Relaxed structures: Fm-3m Au(111) on R-3 CaPtF6(01-12)

4 cells of Au(111) on 1 of CaPtF6(01-12), with [1-21] along [2-1-10]; the film is strained by +0.6% and −0.6% in the plane and +0.0% along its normal. The learned potential PET-MAD placed the film on the substrate, for up to three pairs of terminations. DFT then relaxed up to 6 Å on each side of the interface, with the rest of the substrate held and the rest of the film rigid, and the same atoms of each slab alone.

The interface (Au20Ca5F30Pt5), relaxed in r2SCAN+rVV10:
60
Lattice="5.0675 0 0 0 5.7775 0 0 0 44.8" pbc="T T F"
F 3.464 0.218 7.222
F 1.885 3.914 8.239
F 1.065 0.809 8.291
Pt 2.625 5.602 8.886
Ca 0.141 2.684 9.014
F 3.348 1.51 9.529
F 4.182 4.605 9.468
F 1.783 5.184 10.625
F 0.885 2.327 11.048
F 4.359 0.303 12.121
F 3.521 2.965 12.081
Pt 0 1.999 12.747
Ca 2.534 4.888 12.747
F 1.564 1.044 13.406
F 0.708 3.704 13.366
F 4.212 1.666 14.464
F 3.389 4.555 14.814
F 1.825 2.516 15.913
F 0.97 5.176 15.872
Ca 0 1.333 16.531
Pt 2.534 4.221 16.531
F 3.242 0.149 17.15
F 4.098 3.267 17.191
F 1.678 3.888 18.248
F 0.856 1 18.598
F 3.504 1.621 19.656
F 4.359 4.739 19.697
Pt 0.003 0.662 20.304
Ca 2.552 3.548 20.325
F 0.731 2.35 20.914
F 1.552 5.475 20.955
F 4.254 0.326 22.035
F 3.486 3.256 22.356
F 1.909 1.078 23.409
F 1.085 3.752 23.5
Ca 0.091 5.665 24.035
Pt 2.649 2.753 24.077
F 4.213 1.779 24.694
F 3.388 4.43 24.78
F 1.778 2.253 25.726
Au 3.848 4.778 27.941
Au 1.316 0.422 27.959
Au 3.882 1.873 27.986
Au 1.307 3.358 28.01
Au 4.713 0.431 30.349
Au 2.173 1.874 30.334
Au 4.7 3.322 30.345
Au 2.184 4.768 30.345
Au 3.034 0.429 32.691
Au 0.5 1.873 32.691
Au 3.034 3.317 32.691
Au 0.5 4.762 32.691
Au 1.347 0.424 35.061
Au 3.881 1.868 35.061
Au 1.347 3.313 35.061
Au 3.881 4.757 35.061
Au 4.726 0.425 37.489
Au 2.192 1.869 37.489
Au 4.726 3.313 37.489
Au 2.192 4.758 37.489

The strained slab of Fm-3m Au(111) alone (Au20), relaxed in r2SCAN+rVV10:
20
Lattice="5.0675 0 0 0 5.7775 0 0 0 23.04" pbc="T T F"
Au 1.369 0.419 6.805
Au 3.902 1.863 6.805
Au 1.368 3.308 6.805
Au 3.903 4.752 6.805
Au 4.747 0.422 9.179
Au 2.212 1.867 9.179
Au 4.746 3.311 9.179
Au 2.213 4.756 9.179
Au 3.061 0.426 11.526
Au 0.527 1.87 11.526
Au 3.061 3.315 11.526
Au 0.527 4.759 11.526
Au 1.373 0.421 13.896
Au 3.907 1.866 13.896
Au 1.373 3.31 13.896
Au 3.907 4.754 13.896
Au 4.753 0.422 16.323
Au 2.219 1.866 16.323
Au 4.753 3.311 16.323
Au 2.219 4.755 16.323
